Relaxed point defects in Dy3Ni6Al2 (Im-3m)

Each is one defect in a periodic cell, named by the atoms that it adds and removes. Nearby atoms may have rearranged, and its site needn't be the most stable one. Unless it was free, the lattice is the bulk crystal's, which may come from another functional.

One interstitial H atom (Al4Dy6HNi12), relaxed in r2SCAN with the lattice free:
23
Lattice="4.4132 4.4132 -4.4132 4.4132 4.4132 4.4132 4.4132 -4.4132 4.4132" pbc="T T T"
Al 2.251 2.25 -2.214
Dy 4.457 4.457 -1.844
Ni 4.457 1.496 -1.46
H 0.044 0.044 -0.008
Dy 2.621 0.044 -0.008
Dy 6.294 0.044 -0.008
Ni 3.005 3.005 -0.008
Ni 5.91 3.005 -0.008
Ni 5.91 5.909 -0.008
Ni 4.457 -1.408 1.444
Ni 4.457 1.496 1.444
Ni 7.418 4.457 1.444
Dy 4.457 4.457 1.829
Al 2.251 -2.163 2.199
Al 2.251 2.25 2.199
Al 6.664 2.25 2.199
Ni 3.005 0.044 2.953
Ni 5.91 0.044 2.953
Ni 8.871 3.005 2.953
Dy 4.457 -1.793 4.405
Ni 7.418 1.496 4.405
Dy 4.457 1.88 4.405
Ni 5.91 0.044 5.858
